Relaxed structures: BaBF5

In BaBF5, every Ba atom was replaced by Ca, Sr or Pb. Each began in the structure of BaBF5, and the atoms and the lattice relaxed within its symmetry.

BaBF5 (Pmn21), relaxed in r2SCAN (VASP):
{"group": "Pmn2_1", "cell": {"a": 4.985, "b": 8.471, "c": 4.467}, "sites": [["B", "2a", 0, 0.6387, 0.0948], ["Ba", "2a", 0, 0.1603, 0.0002], ["F", "2a", 0, 0.4842, 0.9967], ["F", "2a", 0, 0.6501, 0.4076], ["F", "2a", 0, 0.9816, 0.4973], ["F", "4b", 0.2294, 0.7207, 0.9884]]}

BaBF5 (Pmn21), relaxed in PBEsol (VASP):
{"group": "Pmn2_1", "cell": {"a": 4.96, "b": 8.462, "c": 4.456}, "sites": [["B", "2a", 0, 0.64, 0.0948], ["Ba", "2a", 0, 0.1595, 0.9994], ["F", "2a", 0, 0.4844, 0.9991], ["F", "2a", 0, 0.6532, 0.4089], ["F", "2a", 0, 0.9832, 0.4968], ["F", "4b", 0.2311, 0.722, 0.9871]]}

BaBF5 (Pmn21), relaxed in WC (SIESTA):
{"group": "Pmn2_1", "cell": {"a": 4.971, "b": 8.373, "c": 4.45}, "sites": [["B", "2a", 0, 0.641, 0.0966], ["Ba", "2a", 0, 0.1592, 0.9984], ["F", "2a", 0, 0.4855, 0.9881], ["F", "2a", 0, 0.6484, 0.4125], ["F", "2a", 0, 0.9803, 0.4954], ["F", "4b", 0.2315, 0.7265, 0.9912]]}

CaBF5 (Pmn21), unstable to distortion according to a learned potential, relaxed in PBEsol (VASP):
{"group": "Pmn2_1", "cell": {"a": 4.771, "b": 7.854, "c": 4.006}, "sites": [["B", "2a", 0, 0.6393, 0.0944], ["Ca", "2a", 0, 0.1543, 0.9985], ["F", "2a", 0, 0.4725, 0.9826], ["F", "2a", 0, 0.6498, 0.4393], ["F", "2a", 0, 0.9828, 0.491], ["F", "4b", 0.2407, 0.731, 0.9838]]}

CaBF5 (Pmn21), unstable to distortion according to a learned potential, relaxed in WC (SIESTA):
{"group": "Pmn2_1", "cell": {"a": 4.751, "b": 7.842, "c": 3.999}, "sites": [["B", "2a", 0, 0.64, 0.0992], ["Ca", "2a", 0, 0.152, 0.9888], ["F", "2a", 0, 0.4737, 0.982], ["F", "2a", 0, 0.6492, 0.4456], ["F", "2a", 0, 0.9803, 0.4816], ["F", "4b", 0.2421, 0.7337, 0.9881]]}

SrBF5 (Pmn21), relaxed in PBEsol (VASP):
{"group": "Pmn2_1", "cell": {"a": 4.832, "b": 8.142, "c": 4.21}, "sites": [["B", "2a", 0, 0.6399, 0.095], ["F", "2a", 0, 0.479, 0.9899], ["F", "2a", 0, 0.6519, 0.4258], ["F", "2a", 0, 0.9816, 0.4941], ["F", "4b", 0.2372, 0.7269, 0.9853], ["Sr", "2a", 0, 0.1571, 0.998]]}

SrBF5 (Pmn21), relaxed in WC (SIESTA):
{"group": "Pmn2_1", "cell": {"a": 4.828, "b": 8.075, "c": 4.202}, "sites": [["B", "2a", 0, 0.6402, 0.098], ["F", "2a", 0, 0.4791, 0.9835], ["F", "2a", 0, 0.6483, 0.4302], ["F", "2a", 0, 0.9786, 0.4898], ["F", "4b", 0.238, 0.7301, 0.9888], ["Sr", "2a", 0, 0.1558, 0.9942]]}

PbBF5 (Pmn21), unstable to distortion according to a learned potential, relaxed in PBEsol (VASP):
{"group": "Pmn2_1", "cell": {"a": 4.878, "b": 8.236, "c": 4.276}, "sites": [["B", "2a", 0, 0.6411, 0.0958], ["F", "2a", 0, 0.4829, 0.989], ["F", "2a", 0, 0.6521, 0.4216], ["F", "2a", 0, 0.9816, 0.4889], ["F", "4b", 0.2351, 0.7278, 0.987], ["Pb", "2a", 0, 0.1544, 0.004]]}

PbBF5 (Pmn21), unstable to distortion according to a learned potential, relaxed in WC (SIESTA):
{"group": "Pmn2_1", "cell": {"a": 4.884, "b": 8.15, "c": 4.283}, "sites": [["B", "2a", 0, 0.6405, 0.1003], ["F", "2a", 0, 0.4819, 0.9829], ["F", "2a", 0, 0.6475, 0.4264], ["F", "2a", 0, 0.978, 0.4896], ["F", "4b", 0.2357, 0.7302, 0.9921], ["Pb", "2a", 0, 0.1527, 0.99]]}

PbBF5 (Pmn21), held on the lattice of BaBF5, relaxed in r2SCAN (VASP):
{"group": "Pmn2_1", "cell": {"a": 4.984, "b": 8.475, "c": 4.467}, "sites": [["B", "2a", 0, 0.6431, 0.091], ["F", "2a", 0, 0.4873, 0.0014], ["F", "2a", 0, 0.6602, 0.402], ["F", "2a", 0, 0.9862, 0.4701], ["F", "4b", 0.2303, 0.7245, 0.9788], ["Pb", "2a", 0, 0.158, 0.0513]]}

PbBF5 (Pmn21), held on the lattice of BaBF5, relaxed in PBEsol (VASP):
{"group": "Pmn2_1", "cell": {"a": 4.96, "b": 8.462, "c": 4.456}, "sites": [["B", "2a", 0, 0.6447, 0.091], ["F", "2a", 0, 0.4885, 0.0007], ["F", "2a", 0, 0.6619, 0.4036], ["F", "2a", 0, 0.986, 0.4688], ["F", "4b", 0.2321, 0.7267, 0.9792], ["Pb", "2a", 0, 0.1571, 0.0508]]}

PbBF5 (Pmn21), held on the lattice of BaBF5, relaxed in WC (SIESTA):
{"group": "Pmn2_1", "cell": {"a": 4.972, "b": 8.375, "c": 4.449}, "sites": [["B", "2a", 0, 0.6457, 0.1027], ["F", "2a", 0, 0.4904, 0.9946], ["F", "2a", 0, 0.6556, 0.4188], ["F", "2a", 0, 0.9835, 0.492], ["F", "4b", 0.2328, 0.7329, 0.9973], ["Pb", "2a", 0, 0.1521, 0.9706]]}
